Relaxed crystal structures

Pb2(SeO4)F2 (C2/c), relaxed in r2SCAN+rVV10:
{"group": "C2/c", "cell": {"a": 14.056, "b": 4.586, "c": 8.782, "beta": 108.92}, "sites": [["Pb", "8f", 0.1612, 0.0167, 0.0785], ["Se", "4e", 0, 0.4601, 0.25], ["O", "8f", 0.0073, 0.2447, 0.4051], ["O", "8f", 0.1026, 0.341, 0.7929], ["F", "8f", 0.2465, 0.4505, 0.6192]]}

PbB2O3F2 (P-3), relaxed in r2SCAN+rVV10:
{"group": "P-3", "cell": {"a": 4.403, "c": 10.567}, "sites": [["Pb", "2d", "1/3", "2/3", 0.1493], ["F", "2d", "1/3", "2/3", 0.9199], ["F", "2c", 0, 0, 0.1833], ["B", "2c", 0, 0, 0.343], ["B", "2d", "1/3", "2/3", 0.6282], ["O", "6g", 0.3364, 0.0464, 0.3672]]}

PbB2O3F2 (C2/m), relaxed in r2SCAN+rVV10:
{"group": "C2/m", "cell": {"a": 4.536, "b": 7.744, "c": 9.832, "beta": 94.92}, "sites": [["Pb", "2a", 0, 0, 0], ["Pb", "2c", 0, 0, 0.5], ["O", "4i", 0.4266, 0, 0.1841], ["O", "8j", 0.8262, 0.1994, 0.1815], ["B", "8j", 0.0353, 0.3323, 0.2249], ["F", "8j", 0.0664, 0.3287, 0.3792]]}

PbB2O3F2 (Pmn21), relaxed in r2SCAN+rVV10:
{"group": "Pmn2_1", "cell": {"a": 7.856, "b": 4.674, "c": 4.351}, "sites": [["Pb", "2a", 0, 0.5998, 0], ["O", "2a", 0, -0.0524, 0.443], ["O", "4b", 0.191, 0.0383, 0.8636], ["B", "4b", 0.165, 0.0622, 0.5352], ["F", "4b", 0.1611, 0.3817, 0.4787]]}

PbB2O3F2 (Pc), relaxed in r2SCAN+rVV10:
{"group": "Pn", "cell": {"a": 4.494, "b": 4.618, "c": 7.759, "beta": 90.07}, "sites": [["Pb", "2a", 0, 0.4329, 0], ["O", "2a", 0.3773, 0.0275, 0.0107], ["O", "2a", 0.8025, -0.0197, 0.2037], ["O", "2a", 0.3023, 0.9676, 0.3176], ["B", "2a", 0.4989, 0.0644, 0.1815], ["B", "2a", -0.0037, 0.0554, 0.3466], ["F", "2a", 0.5007, 0.4013, 0.1926], ["F", "2a", 0.003, 0.3853, 0.3529]]}

PbB2O3F2 (P21), relaxed in r2SCAN+rVV10:
{"group": "P2_1", "cell": {"a": 4.391, "b": 4.207, "c": 8.693, "beta": 91.1}, "sites": [["Pb", "2a", 0.7386, 0.5, 0.3438], ["F", "2a", 0.2403, 0.461, 0.5002], ["F", "2a", 0.2717, 0.9206, 0.2995], ["O", "2a", 0.8589, -0.0578, 0.1331], ["O", "2a", 0.2313, 0.3587, 0.1423], ["O", "2a", 0.6348, 0.3567, 0.9683], ["B", "2a", 0.1731, 1.0248, 0.1491], ["B", "2a", 0.6745, 0.9985, -0.0022]]}

PbB2O3F2 (P3), relaxed in r2SCAN+rVV10:
{"group": "P3", "cell": {"a": 4.455, "c": 4.619}, "sites": [["Pb", "1a", 0, 0, 0.453], ["O", "3d", 0.3759, 0.0004, 0.0052], ["B", "1b", "1/3", "2/3", 0.0618], ["F", "1b", "1/3", "2/3", 0.418], ["B", "1c", "2/3", "1/3", 0.928], ["F", "1c", "2/3", "1/3", 0.5969]]}

PbTa2O5F2 (Fmm2), relaxed in r2SCAN+rVV10:
{"group": "Fmm2", "cell": {"a": 5.575, "b": 16.238, "c": 5.584}, "sites": [["Pb", "4a", 0, 0, 0], ["Ta", "8c", 0, 0.128, 0.488], ["O", "4a", 0, 0, 0.4625], ["O", "16e", 0.2475, 0.1165, 0.2191], ["F", "8c", 0, 0.2429, 0.4626]]}

PbB2O3F2 (Pba2), relaxed in r2SCAN+rVV10:
{"group": "Pba2", "cell": {"a": 4.49, "b": 7.96, "c": 4.715}, "sites": [["Pb", "2a", 0, 0, 0.841], ["O", "2b", 0, 0.5, 0.5268], ["O", "4c", 0.8725, 0.202, 0.4928], ["B", "4c", 0.5696, 0.1638, 0.4035], ["F", "4c", 0.5488, 0.1581, 0.096]]}

PbB2O3F2 (Iba2), relaxed in r2SCAN+rVV10:
{"group": "Iba2", "cell": {"a": 4.488, "b": 7.957, "c": 9.442}, "sites": [["Pb", "4a", 0, 0, 0.4205], ["O", "4b", 0, 0.5, 0.2634], ["O", "8c", 0.8733, 0.2017, 0.2464], ["B", "8c", 0.5701, 0.1637, 0.2019], ["F", "8c", 0.5503, 0.1579, 0.0483]]}

PbB2O3F2 (Iba2), relaxed in PBEsol:
{"group": "Iba2", "cell": {"a": 4.498, "b": 7.99, "c": 9.631}, "sites": [["Pb", "4a", 0, 0, 0], ["B", "8c", 0.0705, 0.3365, 0.2122], ["O", "4b", 0, 0.5, 0.1503], ["O", "8c", 0.1275, 0.2026, 0.6673], ["F", "8c", 0.0539, 0.343, 0.3622]]}

PbB2O3F2 (P31m), relaxed in PBEsol:
{"group": "P31m", "cell": {"a": 4.53, "c": 4.721}, "sites": [["Pb", "1a", 0, 0, 0.803], ["O", "3c", 0.3996, 0, 0.4687], ["B", "2b", "1/3", "2/3", 0.3694], ["F", "2b", "1/3", "2/3", 0.061]]}

Pb3B4O6F6 (P1), relaxed in PBEsol:
{"group": "P1", "cell": {"a": 4.527, "b": 4.503, "c": 13.485, "alpha": 81.6, "beta": 86.42, "gamma": 119.96}, "sites": [["Pb", "1a", 0.91, 0, 0], ["F", "1a", 0.3314, 0.6968, 0.1135], ["F", "1a", 0.6876, 0.3579, 0.1152], ["B", "1a", 0.2852, 0.6214, 0.2253], ["B", "1a", 0.6233, 0.2875, 0.225], ["O", "1a", 0.3355, 0.9303, 0.2615], ["O", "1a", 0.9353, 0.3297, 0.263], ["O", "1a", 0.5407, 0.5368, 0.2573], ["Pb", "1a", 0.8675, 0.8381, 0.3805], ["F", "1a", 0.149, 0.4358, 0.4739], ["F", "1a", 0.4845, 0.1059, 0.4734], ["B", "1a", 0.0896, 0.359, 0.5845], ["B", "1a", 0.4239, 1.0268, 0.5838], ["O", "1a", 0.1384, 0.6687, 0.6196], ["O", "1a", 0.7365, 1.0677, 0.6201], ["O", "1a", 0.3364, 0.2666, 0.6202], ["Pb", "1a", 0.6734, 0.583, 0.7404], ["F", "1a", 0.9573, 0.1956, 0.8309], ["F", "1a", 0.5547, 0.5022, 0.9395]]}

PbB2O3F2 (P63cm), relaxed in r2SCAN+rVV10:
{"group": "P6_3cm", "cell": {"a": 4.511, "c": 9.278}, "sites": [["Pb", "2a", 0, 0, 0.4015], ["O", "6c", 0.3968, 0, 0.2269], ["B", "4b", "1/3", "2/3", 0.178], ["F", "4b", "1/3", "2/3", 0.0203]]}
